Relaxed structures from a DFT study of these cases:
- Ti on In's site with added H near the interface of amorphous HfO2 on amorphous In3GaZn2O8
- Ti on In's site near the interface of amorphous HfO2 on amorphous In3GaZn2O8

They can include metastable forms and reference structures, such as a clean host or a free molecule. Learned potentials proposed many of the starting structures, and made any amorphous part.

A periodic cell (Ga10HHf40In29O160TiZn20, charge +2), relaxed in r2SCAN:
261
Lattice="11 0 0 0 11 0 0 0 26.6804" pbc="T T T"
O 4.345 5.765 0.337
In 1.717 9.259 0.259
O 5.05 0.048 0.521
O 3.472 8.282 0.728
Ga 0.836 4.097 0.752
O 10.508 5.41 0.926
In 9.637 1.848 0.955
Zn 5.043 1.91 1.086
O 0.401 7.804 1.136
O 7.008 5.325 1.424
Zn 6.899 7.406 1.418
O 7.403 9.674 1.472
O 8.847 7.36 1.586
In 9.594 9.408 1.79
In 1.889 0.973 1.934
O 0.579 2.622 1.923
In 4.861 9.531 1.948
O 0.678 10.245 1.888
O 1.939 5.076 1.984
In 3.649 6.537 2.118
Zn 7.201 0.468 2.203
O 3.556 2.186 2.425
Zn 5.898 4.152 2.423
In 8.877 5.284 2.351
Ga 0.722 6.468 2.413
O 9.212 0.426 2.477
O 6.419 2.313 2.495
O 9.141 3.223 2.786
O 5.386 7.637 2.764
O 3.114 10.436 2.919
Zn 3.01 3.831 3.285
O 2.099 7.361 3.312
O 4.595 5.043 3.473
O 5.771 10.758 3.515
O 10.495 5.945 3.68
In 1.506 9.278 3.661
Zn 4.214 0.882 3.825
O 10.242 9.109 3.899
Zn 7.718 2.47 3.954
In 10.979 3.402 3.999
O 0.644 1.305 4.297
O 7.881 5.645 4.268
In 9.916 0.144 4.506
In 5.777 6.595 4.651
In 9.229 7.399 4.677
O 1.84 3.981 4.784
O 7.989 0.741 4.943
O 7.278 8.121 4.908
In 6.628 9.984 5.264
O 3.475 1.353 5.499
O 3.827 6.936 5.63
O 7.028 3.144 5.689
O 9.782 3.702 5.671
O 1.825 9.403 5.723
Ga 8.087 4.685 5.887
In 1.521 1.085 6.216
In 2.582 5.31 6.187
O 4.754 9.735 6.336
O 6.305 5.563 6.399
Ga 3.336 8.514 6.419
O 10.624 10.996 6.536
O 9.89 7.893 6.599
Zn 5.464 3.645 6.816
Ga 4.254 0.438 6.898
In 7.615 1.472 6.936
Zn 0.316 9.142 6.975
O 7.45 10.393 7.165
O 5.551 1.616 7.425
O 3.809 4.277 7.478
O 8.782 5.275 7.546
O 1.001 5.513 7.494
In 10.588 3.948 7.674
O 2.737 0.262 7.925
O 0.843 2.196 7.931
Ga 9.145 7.007 7.981
O 9.064 2.34 8.094
O 2.754 8.092 8.114
Zn 6.277 6.119 8.204
In 10.302 0.598 8.536
O 7.507 7.542 8.816
O 6.271 4.221 8.9
Zn 1.512 6.698 8.947
O 0.421 9.698 8.919
In 6.969 9.645 8.988
Zn 2.145 1.809 9.341
Zn 5.425 1.31 9.41
O 10.426 7.062 9.365
In 4.258 4.402 9.532
In 2.602 9.686 9.466
O 5.044 10.349 9.609
O 7.272 1.337 9.743
In 8.002 3.417 9.746
O 8.913 10.072 9.72
O 10.057 4.23 9.825
O 3.96 2.382 9.881
O 5.101 6.666 9.935
O 2.72 5.62 10.227
Ga 10.271 8.843 10.201
O 10.454 1.139 10.518
O 1.819 7.865 10.669
O 2.399 0.288 10.784
Ga 9.789 5.885 10.804
In 6.959 7.014 11.046
In 8.524 0.647 11.248
O 1.652 2.868 11.164
O 7.993 5.236 11.179
Ti 3.708 7.114 11.169
O 6.668 9.12 11.276
O 9.072 7.653 11.352
O 3.802 8.894 11.538
In 10.619 2.982 11.607
Ga 5.106 10.175 11.562
Zn 0.789 0.306 11.829
O 8.528 2.703 11.801
In 3.571 1.9 11.939
O 10.885 9.525 11.938
H 7.301 9.581 11.944
O 4.058 4.022 12.083
In 2.028 4.714 12.055
O 5.457 0.894 12.223
O 10.9 5.245 12.171
O 5.347 6.75 12.513
In 1.415 8.237 12.713
Zn 8.011 4.189 12.933
O 2.777 6.533 12.947
O 8.003 10.479 12.878
O 10.824 1.392 13.145
In 9.257 8.704 13.18
Ga 4.919 5.097 13.275
O 2.631 0.956 13.557
O 5.204 9.853 13.659
O 6.352 4.102 13.799
O 10.81 7.443 13.848
O 1.227 3.871 13.911
O 7.735 7.642 14.03
Zn 5.873 8.035 13.979
Hf 6.331 0.433 14.245
O 9.205 4.521 14.404
Hf 10.975 5.509 14.382
Zn 3.38 10.342 14.361
O 2.329 8.685 14.548
Hf 1.21 1.978 14.684
Zn 9.843 0.674 14.764
O 4.292 5.294 15.018
O 5.167 1.905 15.092
O 8.09 0.419 15.297
Hf 3.171 7.015 15.413
O 0.531 10.873 15.365
Zn 8.255 6.682 15.579
O 10.465 2.388 15.66
O 4.944 7.975 15.676
Hf 5.796 3.889 15.783
O 1.497 5.899 15.771
O 2.461 2.331 16.224
O 9.993 5.928 16.224
O 5.888 10.766 16.179
O 7.473 2.772 16.334
O 3.13 10.663 16.291
Hf 9.252 3.819 16.437
O 6.92 5.441 16.388
Hf 1.367 9.715 16.745
Hf 4.332 1.174 16.877
O 7.662 7.943 17.035
O 2.503 7.832 17.237
Hf 5.837 8.934 17.227
Hf 7.791 0.897 17.287
O 4.628 3.394 17.344
O 10.812 8.268 17.371
O 0.15 4.109 17.561
Hf 0.637 6.375 17.627
O 9.495 10.688 17.622
Hf 2.039 3.31 17.904
O 9.231 2.088 18.21
O 8.636 4.653 18.189
O 5.964 1.28 18.308
Hf 9.058 8.807 18.337
Hf 7.085 6.019 18.359
O 5.325 7.4 18.441
O 4.514 9.927 18.519
O 7.245 10.035 18.515
O 1.288 10.677 18.482
O 3.362 1.861 18.676
O 2.187 5.19 18.684
O 0.892 2.148 19.11
Hf 10.475 0.581 19.23
O 5.984 4.809 19.333
Hf 10.06 3.695 19.428
Hf 3.653 8.178 19.443
Hf 5.242 2.998 19.458
O 10.694 5.89 19.476
O 8.354 7.199 19.486
O 1.538 7.751 19.752
O 10.024 9.507 19.981
Hf 5.916 10.732 20.044
Hf 2.499 0.698 20.126
O 6.833 2.433 20.505
Hf 1.545 5.8 20.629
O 3.652 6.562 20.646
O 4.523 1.055 20.733
O 9.818 1.966 20.685
O 8.71 4.52 20.707
O 2.726 9.744 20.76
O 5.079 9.052 20.91
O 0.624 0.207 21.004
O 0.484 4.013 21.024
O 4.292 3.7 21.143
Hf 9.306 6.358 21.146
Hf 0.712 9.091 21.201
O 7.344 10.663 21.384
O 2.292 1.95 21.731
O 0.116 6.998 21.86
Hf 7.505 3.488 21.991
Hf 0.299 2.164 22.091
O 8.041 7.622 22.089
Hf 4.408 5.504 22.235
O 6.423 5.207 22.385
O 2.263 5.652 22.527
Hf 3.907 9.158 22.623
Hf 4.157 2.171 22.666
Hf 8.217 9.533 22.671
O 1.969 8.578 22.83
O 10.232 9.411 22.793
O 4.204 0.057 23.122
O 8.875 5.375 23.069
O 6.201 2.371 23.251
O 8.921 2.618 23.265
O 4.803 7.383 23.272
O 4.04 4.067 23.634
O 0.602 0.693 23.718
O 0.446 3.275 23.814
Hf 7.271 6.592 23.803
Hf 1.357 6.873 23.829
O 7.281 8.652 24.265
O 8.622 10.926 24.256
Hf 9.731 4.225 24.546
O 3.218 1.855 24.568
Hf 7.535 1.713 24.677
Hf 10.517 10.263 24.692
O 6.141 0.2 24.928
O 10.942 5.92 24.913
O 3.751 9.217 24.86
O 5.764 5.811 25.001
O 2.81 6.313 25.05
O 0.587 8.512 25.24
Hf 4.132 0.141 25.27
Hf 1.175 1.917 25.263
O 8.047 3.52 25.477
O 8.419 6.263 25.488
Hf 3.859 4.332 25.608
Hf 4.492 7.394 25.596
Hf 7.292 9.898 26.069
O 10.845 0.589 26.195
O 10.604 3.145 26.202
O 9.295 9.161 26.219
O 2.176 3.514 26.301
Zn 6.773 4.699 26.301
O 5.299 3.176 26.362
Hf 10.036 7.124 26.361
O 2.379 0.319 26.502
O 7.933 0.978 26.65
O 6.04 8.312 26.557

A periodic cell (Ga10HHf40In29O160TiZn20, charge +2), relaxed in HSE06:
261
Lattice="11 0 0 0 11 0 0 0 26.6804" pbc="T T T"
O 4.344 5.819 0.329
In 1.72 9.256 0.254
O 5.028 0.066 0.549
O 3.48 8.315 0.732
Ga 0.834 4.087 0.763
O 10.518 5.411 0.936
In 9.658 1.836 0.955
Zn 5.014 1.913 1.116
O 0.424 7.798 1.128
O 7.043 5.355 1.413
Zn 6.913 7.436 1.415
O 7.43 9.674 1.452
O 8.871 7.377 1.59
In 9.597 9.422 1.787
In 1.901 0.957 1.912
O 0.594 2.602 1.928
O 0.68 10.239 1.888
O 1.946 5.076 1.979
In 4.841 9.544 1.958
Zn 7.196 0.474 2.147
In 3.658 6.557 2.109
Zn 5.899 4.153 2.326
In 8.893 5.283 2.348
Ga 0.731 6.463 2.403
O 9.217 0.433 2.483
O 3.537 2.17 2.456
O 6.433 2.319 2.488
O 9.164 3.23 2.807
O 5.384 7.655 2.764
O 3.09 10.424 2.95
Zn 3.016 3.848 3.276
O 2.109 7.366 3.29
O 4.616 5.046 3.415
O 5.771 10.762 3.501
In 1.485 9.259 3.65
O 10.496 5.974 3.669
Zn 4.195 0.863 3.847
Zn 7.717 2.432 3.95
O 10.245 9.125 3.903
In 10.984 3.392 4.007
O 0.621 1.325 4.349
O 7.902 5.636 4.258
In 9.922 0.15 4.508
In 5.804 6.55 4.613
In 9.229 7.399 4.656
O 1.839 4.002 4.776
O 7.277 8.1 4.887
O 8.003 0.699 4.965
In 6.643 9.965 5.232
O 3.444 1.353 5.516
O 3.844 6.876 5.62
O 7.059 3.093 5.697
O 9.817 3.725 5.685
O 1.808 9.255 5.73
Ga 8.098 4.645 5.853
In 2.571 5.274 6.213
O 4.732 9.763 6.213
In 1.507 1.134 6.254
O 6.296 5.492 6.344
Ga 3.393 8.505 6.267
O 10.642 10.999 6.548
O 9.887 7.868 6.572
Zn 5.459 3.609 6.81
Ga 4.24 0.425 6.894
In 7.592 1.421 6.958
Zn 0.272 9.148 6.957
O 7.347 10.362 7.176
O 5.53 1.606 7.422
O 3.82 4.29 7.496
O 8.749 5.277 7.519
O 1.013 5.495 7.537
In 10.55 3.935 7.693
O 2.725 0.218 7.91
O 0.833 2.206 7.955
Ga 9.16 6.997 7.963
O 9.046 2.3 8.087
O 3.113 8.077 8.125
Zn 6.467 5.988 8.159
H 3.885 7.603 8.485
In 10.302 0.571 8.553
O 7.518 7.507 8.767
O 6.275 4.178 8.923
O 0.518 9.63 8.888
In 6.977 9.621 9.029
Zn 1.411 6.532 9.117
Zn 5.388 1.266 9.417
Zn 2.118 1.848 9.396
O 10.427 7.023 9.352
In 4.266 4.406 9.545
In 2.676 9.735 9.527
O 8.989 10.057 9.608
O 4.979 10.331 9.599
O 7.252 1.264 9.728
In 7.984 3.346 9.765
O 9.992 4.221 9.811
O 3.959 2.393 9.902
O 5.012 6.686 9.897
Ga 10.303 8.826 10.16
O 2.715 5.574 10.285
O 10.389 1.119 10.523
O 1.883 7.883 10.618
O 2.365 0.321 10.799
Ga 9.72 5.864 10.818
In 6.923 7.076 11.012
O 6.785 9.139 11.142
In 8.455 0.556 11.247
O 1.611 2.862 11.159
O 7.922 5.267 11.175
Ti 3.71 7.115 11.228
O 9.09 7.64 11.29
O 3.861 8.877 11.537
In 10.584 2.959 11.601
Ga 5.268 10.094 11.586
Zn 0.745 0.303 11.821
O 8.494 2.682 11.771
O 10.885 9.504 11.881
In 3.596 1.847 11.953
O 4.041 3.975 12.125
In 2.026 4.654 12.104
O 10.875 5.211 12.139
O 5.49 0.86 12.222
O 5.314 6.719 12.498
In 1.34 8.2 12.694
Zn 7.982 4.175 12.916
O 2.723 6.526 12.927
O 10.836 1.415 13.133
In 9.13 8.738 13.066
O 8.2 10.669 13.066
Ga 4.914 5.066 13.286
O 2.642 0.966 13.576
O 5.249 9.838 13.655
O 6.346 4.098 13.828
O 10.713 7.445 13.775
O 1.185 3.864 13.921
O 7.713 7.639 14.019
Zn 5.859 8.011 13.987
Hf 6.358 0.424 14.274
Hf 10.933 5.519 14.341
Zn 3.389 10.328 14.349
O 9.182 4.517 14.392
O 2.315 8.687 14.473
Zn 9.763 0.656 14.673
Hf 1.17 1.948 14.698
O 4.276 5.307 15.011
O 5.196 1.912 15.116
O 8.053 0.451 15.421
Hf 3.134 7.03 15.378
O 0.485 10.886 15.37
O 10.421 2.381 15.642
Zn 8.245 6.714 15.581
O 1.463 5.913 15.716
O 4.91 7.973 15.683
Hf 5.789 3.905 15.809
O 2.439 2.32 16.23
O 9.984 5.936 16.195
O 5.818 10.745 16.173
O 3.096 10.662 16.287
O 7.46 2.818 16.399
Hf 9.256 3.829 16.427
O 6.904 5.469 16.396
Hf 1.333 9.738 16.753
Hf 4.309 1.177 16.863
O 7.654 7.957 17.057
O 2.414 7.835 17.169
Hf 5.822 8.938 17.224
O 4.586 3.399 17.345
Hf 7.795 0.944 17.351
O 10.777 8.278 17.389
O 0.159 4.122 17.546
Hf 0.624 6.384 17.578
O 9.485 10.713 17.69
Hf 2.052 3.323 17.897
O 9.253 2.12 18.231
O 8.663 4.691 18.184
O 5.938 1.284 18.318
Hf 7.097 6.026 18.361
Hf 9.046 8.83 18.366
O 5.322 7.412 18.456
O 4.508 9.921 18.54
O 7.224 10.05 18.521
O 1.281 10.697 18.499
O 3.36 1.871 18.684
O 2.178 5.213 18.663
O 0.903 2.178 19.123
Hf 10.488 0.607 19.252
O 5.992 4.795 19.3
Hf 10.081 3.722 19.423
Hf 5.236 2.999 19.462
O 10.716 5.92 19.473
O 8.356 7.212 19.503
Hf 3.696 8.191 19.501
O 1.589 7.784 19.788
O 10.034 9.514 20.01
Hf 5.904 10.738 20.043
Hf 2.499 0.721 20.136
O 6.831 2.435 20.509
Hf 1.562 5.825 20.612
O 4.521 1.065 20.744
O 9.833 1.998 20.698
O 8.716 4.535 20.701
O 3.673 6.539 20.653
O 2.736 9.78 20.799
O 5.073 9.05 20.931
O 0.632 0.234 21.017
O 0.49 4.043 21.027
Hf 9.327 6.366 21.136
O 4.323 3.706 21.167
Hf 0.727 9.111 21.209
O 7.334 10.647 21.381
O 2.305 1.972 21.744
O 0.134 7.014 21.863
Hf 7.512 3.499 21.983
Hf 0.315 2.198 22.09
O 8.069 7.623 22.098
Hf 4.411 5.51 22.258
O 6.433 5.221 22.391
O 2.272 5.66 22.522
Hf 3.903 9.183 22.648
Hf 4.169 2.181 22.678
Hf 8.234 9.536 22.661
O 1.974 8.589 22.846
O 10.245 9.422 22.804
O 4.224 0.077 23.146
O 8.887 5.376 23.064
O 6.218 2.38 23.263
O 8.919 2.635 23.272
O 4.796 7.404 23.281
O 0.605 0.712 23.723
O 4.052 4.068 23.658
O 0.44 3.288 23.826
Hf 7.294 6.594 23.795
Hf 1.363 6.876 23.816
O 7.307 8.654 24.259
O 8.629 10.922 24.257
O 3.227 1.859 24.591
Hf 9.726 4.244 24.558
Hf 7.557 1.717 24.671
Hf 10.534 10.272 24.689
O 10.955 5.932 24.919
O 3.753 9.236 24.864
O 6.152 0.217 24.961
O 5.774 5.836 24.996
O 2.824 6.323 25.041
O 0.601 8.525 25.245
Hf 4.141 0.152 25.286
Hf 1.177 1.933 25.259
O 8.045 3.519 25.48
O 8.446 6.247 25.479
Hf 3.845 4.372 25.622
Hf 4.505 7.417 25.588
Hf 7.323 9.895 26.051
O 10.857 0.6 26.193
O 10.601 3.149 26.216
O 9.32 9.164 26.218
O 2.169 3.531 26.3
Zn 6.788 4.726 26.287
Hf 10.052 7.131 26.367
O 2.38 0.312 26.514
O 5.266 3.262 26.472
O 6.053 8.333 26.543
O 7.96 0.98 26.65

A periodic cell (Ga10HHf40In29O160TiZn20, charge +2), relaxed in HSE06:
261
Lattice="11 0 0 0 11 0 0 0 26.6804" pbc="T T T"
O 4.344 5.811 0.33
In 1.721 9.258 0.256
O 5.034 0.057 0.548
O 3.479 8.31 0.731
Ga 0.836 4.087 0.76
O 10.519 5.41 0.931
In 9.655 1.837 0.95
Zn 5.019 1.908 1.113
O 0.421 7.799 1.13
O 7.039 5.346 1.415
Zn 6.911 7.43 1.42
O 7.431 9.672 1.457
O 8.869 7.372 1.596
In 9.602 9.418 1.783
In 1.898 0.961 1.927
O 0.593 2.606 1.924
O 0.685 10.239 1.889
O 1.946 5.071 1.983
In 4.841 9.539 1.963
In 3.659 6.551 2.109
Zn 7.197 0.462 2.174
Zn 5.904 4.149 2.349
In 8.892 5.275 2.342
Ga 0.731 6.461 2.402
O 9.222 0.43 2.472
O 3.542 2.17 2.458
O 6.433 2.312 2.49
O 9.166 3.226 2.805
O 5.38 7.649 2.767
O 3.095 10.424 2.951
Zn 3.018 3.845 3.286
O 2.111 7.362 3.29
O 4.615 5.045 3.425
O 5.771 10.748 3.516
O 10.498 5.961 3.665
In 1.492 9.256 3.651
Zn 4.202 0.863 3.851
Zn 7.721 2.435 3.948
O 10.25 9.123 3.896
In 10.991 3.4 4.007
O 0.643 1.328 4.325
O 7.898 5.63 4.253
In 9.932 0.16 4.489
In 5.797 6.547 4.626
In 9.222 7.396 4.636
O 1.849 3.997 4.793
O 8.003 0.691 4.946
O 7.27 8.093 4.884
In 6.646 9.956 5.253
O 3.458 1.351 5.523
O 7.065 3.089 5.694
O 9.821 3.719 5.685
O 3.843 6.878 5.652
O 1.816 9.26 5.732
Ga 8.098 4.643 5.851
In 1.511 1.149 6.247
In 2.586 5.262 6.237
Ga 3.389 8.507 6.296
O 4.737 9.755 6.25
O 6.293 5.484 6.35
O 10.635 0.029 6.518
O 9.874 7.873 6.545
Ga 4.253 0.431 6.908
In 7.616 1.416 6.937
Zn 5.478 3.6 6.852
Zn 0.243 9.165 6.912
O 7.393 10.357 7.181
O 5.556 1.595 7.432
O 3.836 4.3 7.537
O 8.745 5.284 7.505
O 1.035 5.49 7.56
In 10.555 3.945 7.693
O 2.737 0.248 7.92
O 0.842 2.22 7.945
Ga 9.134 7.02 7.943
O 9.053 2.288 8.093
Zn 6.487 5.964 8.173
O 3.086 8.065 8.175
H 3.872 7.604 8.517
In 10.313 0.551 8.556
O 7.507 7.525 8.763
O 0.531 9.698 8.804
O 6.302 4.124 8.909
Zn 1.381 6.58 9.124
In 7.047 9.684 9.07
O 10.382 6.983 9.304
Zn 5.417 1.282 9.434
Zn 2.136 1.859 9.376
In 2.63 9.753 9.515
In 4.288 4.43 9.578
O 4.986 10.35 9.603
O 7.287 1.163 9.738
O 9.079 10.007 9.679
In 8.004 3.303 9.76
O 10.009 4.205 9.807
O 3.976 2.411 9.899
O 5.107 6.567 9.926
Ga 10.507 8.783 10.219
O 2.735 5.72 10.316
O 10.443 1.14 10.519
O 1.384 8.048 10.619
O 2.371 0.33 10.812
Ga 9.748 5.862 10.799
In 7.021 7.087 10.976
O 1.646 2.906 11.149
O 7.953 5.26 11.178
O 6.753 9.117 11.154
In 8.542 0.523 11.265
Ti 3.862 7.023 11.309
O 9.164 7.633 11.32
O 3.792 8.788 11.354
Ga 5.221 10.084 11.546
In 10.601 2.976 11.581
O 8.5 2.667 11.754
Zn 0.771 0.334 11.878
In 3.583 1.87 11.941
O 10.815 9.623 12.039
O 4.059 4.038 12.076
In 2.023 4.694 12.11
O 10.886 5.202 12.142
O 5.444 0.858 12.218
O 5.358 6.715 12.518
In 1.293 8.219 12.716
Zn 8.002 4.159 12.908
O 2.744 6.565 12.922
O 10.813 1.474 13.146
In 9.125 8.758 13.081
O 8.123 10.68 13.075
Ga 4.945 5.046 13.304
O 2.611 0.982 13.563
O 5.171 9.816 13.579
O 6.364 4.073 13.831
O 10.703 7.429 13.81
O 1.217 3.886 13.931
O 7.715 7.668 14.042
Zn 5.873 8.046 14.002
Hf 6.333 0.404 14.241
Zn 3.353 10.344 14.347
O 9.174 4.527 14.401
Hf 10.931 5.516 14.357
O 2.296 8.691 14.488
Zn 9.746 0.688 14.687
Hf 1.161 1.974 14.705
O 4.28 5.307 15.005
O 5.202 1.912 15.114
O 8.027 0.478 15.422
Hf 3.131 7.038 15.386
O 0.469 10.906 15.37
Zn 8.254 6.717 15.585
O 10.42 2.403 15.657
O 1.466 5.917 15.733
O 4.91 7.968 15.679
Hf 5.797 3.898 15.82
O 5.774 10.703 16.117
O 2.442 2.33 16.231
O 9.984 5.936 16.212
O 3.073 10.673 16.281
O 7.46 2.831 16.422
Hf 9.251 3.846 16.443
O 6.911 5.469 16.397
Hf 1.314 9.746 16.746
Hf 4.303 1.173 16.852
O 7.653 7.954 17.062
O 2.423 7.843 17.181
Hf 5.821 8.937 17.222
O 4.586 3.401 17.345
Hf 7.802 0.956 17.354
O 10.775 8.28 17.389
O 0.16 4.127 17.559
Hf 0.628 6.389 17.594
O 9.487 10.714 17.687
Hf 2.053 3.325 17.902
O 9.257 2.123 18.236
O 8.661 4.695 18.2
O 5.933 1.276 18.295
Hf 7.093 6.03 18.364
O 5.315 7.406 18.448
Hf 9.043 8.832 18.366
O 4.506 9.92 18.53
O 7.221 10.055 18.507
O 1.277 10.697 18.496
O 3.361 1.867 18.678
O 2.181 5.214 18.671
O 0.906 2.175 19.126
Hf 10.488 0.605 19.255
O 5.992 4.792 19.3
Hf 10.084 3.723 19.432
Hf 5.236 2.994 19.456
O 10.713 5.918 19.482
O 8.353 7.215 19.506
Hf 3.683 8.188 19.486
O 1.577 7.778 19.78
O 10.032 9.516 20.009
Hf 5.902 10.733 20.039
Hf 2.499 0.716 20.131
O 6.835 2.426 20.495
Hf 1.56 5.824 20.62
O 4.522 1.061 20.736
O 9.835 1.995 20.702
O 8.72 4.532 20.712
O 3.668 6.547 20.655
O 2.733 9.773 20.789
O 5.071 9.05 20.921
O 0.634 0.23 21.017
O 0.496 4.039 21.03
Hf 9.323 6.367 21.143
O 4.326 3.703 21.162
Hf 0.724 9.108 21.208
O 7.334 10.641 21.373
O 2.307 1.967 21.739
O 0.133 7.013 21.865
Hf 7.506 3.49 21.977
Hf 0.319 2.192 22.092
O 8.062 7.624 22.1
Hf 4.413 5.508 22.255
O 6.434 5.216 22.39
O 2.273 5.66 22.526
Hf 3.905 9.177 22.641
Hf 4.168 2.176 22.676
Hf 8.23 9.536 22.663
O 1.975 8.587 22.842
O 10.242 9.42 22.803
O 4.222 0.071 23.141
O 8.889 5.385 23.07
O 6.215 2.374 23.255
O 8.913 2.637 23.27
O 4.801 7.4 23.277
O 0.606 0.709 23.723
O 4.051 4.065 23.652
O 0.439 3.284 23.825
Hf 7.291 6.595 23.798
Hf 1.363 6.878 23.82
O 7.304 8.655 24.261
O 8.629 10.924 24.254
O 3.226 1.855 24.585
Hf 9.726 4.241 24.555
Hf 7.554 1.716 24.671
Hf 10.531 10.271 24.689
O 10.954 5.932 24.918
O 3.755 9.232 24.86
O 6.15 0.216 24.957
O 5.772 5.831 24.996
O 2.825 6.323 25.042
O 0.601 8.525 25.246
Hf 4.14 0.148 25.284
Hf 1.179 1.929 25.262
O 8.045 3.518 25.48
O 8.442 6.25 25.483
Hf 3.848 4.367 25.618
Hf 4.505 7.414 25.591
Hf 7.318 9.897 26.057
O 10.857 0.596 26.192
O 10.601 3.147 26.213
O 9.317 9.162 26.218
O 2.17 3.531 26.294
Zn 6.782 4.719 26.29
Hf 10.05 7.129 26.367
O 2.382 0.315 26.516
O 5.267 3.246 26.455
O 6.054 8.328 26.547
O 7.96 0.978 26.644
